Relaxed structures: R-3m TlBiTe2(0001) on R-3m CaGa2As2(10-14)

4 cells of TlBiTe2(0001) on 2 of CaGa2As2(10-14), with [1-100] along [1-210]; the film is strained by +4.6% and +1.3% in the plane and −4.5% along its normal. The learned potential PET-MAD placed the film on the substrate, for up to three pairs of terminations. DFT then relaxed up to 6 Å on each side of the interface, with the rest of the substrate held and the rest of the film rigid, and the same atoms of each slab alone.

The interface (32 As, 12 Bi, 16 Ca, 32 Ga, 24 Te and 12 Tl atoms), relaxed in r2SCAN+rVV10:
128
Lattice="7.9522 0 0 0 9.4823 0 0 0 60.48" pbc="T T F"
As 3.975 5.048 7.541
As 7.951 5.048 7.541
Ga 1.987 3.596 7.559
Ga 5.963 3.596 7.559
Ca 1.985 7.285 7.699
Ca 5.961 7.285 7.699
As 3.974 9.4 7.659
As 7.95 9.4 7.659
Ga 1.987 1.243 8.226
Ga 5.963 1.243 8.226
Ga 0.003 5.274 10.117
Ga 3.979 5.274 10.117
As 1.99 6.713 10.613
As 5.966 6.713 10.613
Ca 0 8.961 10.651
Ca 3.976 8.961 10.651
As 1.99 1.693 10.762
As 5.966 1.693 10.762
Ga 0.001 3.135 11.274
Ga 3.977 3.135 11.274
Ga 1.988 6.947 13.105
Ga 5.964 6.947 13.105
As 0 8.395 13.616
As 3.976 8.395 13.616
Ca 1.988 1.146 13.691
Ca 5.964 1.146 13.691
As 0 3.379 13.767
As 3.976 3.379 13.767
Ga 1.988 4.827 14.278
Ga 5.964 4.827 14.278
Ga 0 8.614 16.118
Ga 3.976 8.614 16.118
As 1.988 0.58 16.628
As 5.964 0.58 16.628
Ca 0 2.813 16.704
Ca 3.976 2.813 16.704
As 1.988 5.047 16.78
As 5.964 5.047 16.78
Ga 0 6.494 17.291
Ga 3.976 6.494 17.291
Ga 1.988 0.799 19.131
Ga 5.964 0.799 19.131
As 0 2.247 19.641
As 3.976 2.247 19.641
Ca 1.988 4.481 19.717
Ca 5.964 4.481 19.717
As 0 6.714 19.793
As 3.976 6.714 19.793
Ga 1.988 8.162 20.304
Ga 5.964 8.162 20.304
Ga 0 2.467 22.143
Ga 3.976 2.467 22.143
As 1.988 3.914 22.654
As 5.964 3.914 22.654
Ca 0 6.148 22.73
Ca 3.976 6.148 22.73
As 1.988 8.381 22.806
As 5.964 8.381 22.806
Ga 0 0.346 23.317
Ga 3.976 0.346 23.317
Ga 2.001 4.107 25.149
Ga 5.967 4.109 25.148
As 0.009 5.557 25.622
As 3.986 5.551 25.666
As 0.01 0.563 25.783
Ca 2.017 7.782 25.785
Ca 5.955 7.79 25.778
As 3.981 0.518 25.858
Ga 2.026 1.987 26.338
Ga 5.943 1.972 26.295
Ga 0.061 5.966 28.088
Ga 3.961 5.992 28.173
Ca 0.075 9.481 28.58
As 5.952 2.197 28.823
As 1.984 7.3 28.787
As 6.003 7.272 28.778
As 2.008 2.21 28.899
Ga 0.014 3.632 28.876
Ga 3.974 3.678 28.934
Ca 3.95 9.41 29.103
Tl 6.634 5.148 31.011
Tl 6.761 9.42 31.385
Te 3.949 4.684 32.616
Te 3.989 9.478 32.573
Te 0.159 2.437 32.79
Te 0.233 7.079 32.881
Bi 5.317 2.44 34.256
Bi 5.35 7.072 34.384
Bi 1.328 0.076 34.559
Bi 1.388 4.718 34.551
Te 6.589 4.723 36.102
Te 6.619 9.45 36.09
Te 2.729 2.346 36.193
Te 2.744 7.122 36.176
Tl 7.94 2.356 38.217
Tl 3.964 4.726 38.217
Tl 7.94 7.097 38.217
Tl 3.964 9.468 38.217
Te 5.306 2.356 40.248
Te 1.33 4.727 40.248
Te 5.306 7.098 40.248
Te 1.33 9.468 40.248
Bi 2.639 2.357 41.943
Bi 6.615 4.727 41.943
Bi 2.639 7.098 41.943
Bi 6.615 9.469 41.943
Te 7.929 2.358 43.634
Te 3.953 4.728 43.634
Te 7.929 7.099 43.634
Te 3.953 9.469 43.634
Tl 5.289 2.356 45.67
Tl 1.313 4.726 45.67
Tl 5.289 7.097 45.67
Tl 1.313 9.468 45.67
Te 2.655 2.356 47.701
Te 6.632 4.727 47.701
Te 2.655 7.098 47.701
Te 6.632 9.468 47.701
Bi 3.977 4.723 49.338
Bi 3.977 9.465 49.338
Bi 0.008 2.356 49.509
Bi 0.008 7.097 49.509
Te 5.254 2.355 51.136
Te 1.262 4.728 51.144
Te 5.254 7.096 51.136
Te 1.262 9.469 51.144
Tl 6.562 4.727 52.96
Tl 6.562 9.469 52.96

The strained slab of R-3m TlBiTe2(0001) alone (12 Bi, 24 Te and 12 Tl atoms), relaxed in r2SCAN+rVV10:
48
Lattice="7.9522 0 0 0 9.4823 0 0 0 35.84" pbc="T T F"
Tl 6.757 4.676 6.915
Tl 6.756 9.418 6.916
Te 0.133 2.307 8.713
Te 4.111 4.678 8.711
Te 0.133 7.048 8.713
Te 4.111 9.42 8.711
Bi 5.391 2.307 10.341
Bi 5.391 7.048 10.341
Bi 1.402 4.677 10.523
Bi 1.402 9.417 10.523
Te 2.712 2.307 12.132
Te 6.701 4.678 12.127
Te 2.712 7.049 12.133
Te 6.7 9.419 12.127
Tl 0.012 2.306 14.213
Tl 3.988 4.677 14.213
Tl 0.012 7.047 14.213
Tl 3.988 9.418 14.213
Te 5.331 2.307 16.244
Te 1.354 4.677 16.244
Te 5.331 7.048 16.244
Te 1.354 9.418 16.244
Bi 2.663 2.307 17.938
Bi 6.639 4.678 17.938
Bi 2.663 7.048 17.938
Bi 6.639 9.419 17.938
Te 0.001 2.308 19.63
Te 3.977 4.678 19.63
Te 0.001 7.049 19.63
Te 3.977 9.42 19.63
Tl 5.314 2.306 21.665
Tl 1.337 4.677 21.665
Tl 5.314 7.047 21.665
Tl 1.337 9.418 21.665
Te 2.68 2.307 23.697
Te 6.656 4.677 23.697
Te 2.68 7.048 23.697
Te 6.656 9.418 23.697
Bi 4.002 4.674 25.334
Bi 4.002 9.415 25.334
Bi 0.032 2.306 25.505
Bi 0.032 7.047 25.505
Te 5.278 2.305 27.132
Te 1.286 4.678 27.14
Te 5.278 7.046 27.132
Te 1.286 9.42 27.14
Tl 6.586 4.678 28.955
Tl 6.586 9.419 28.955
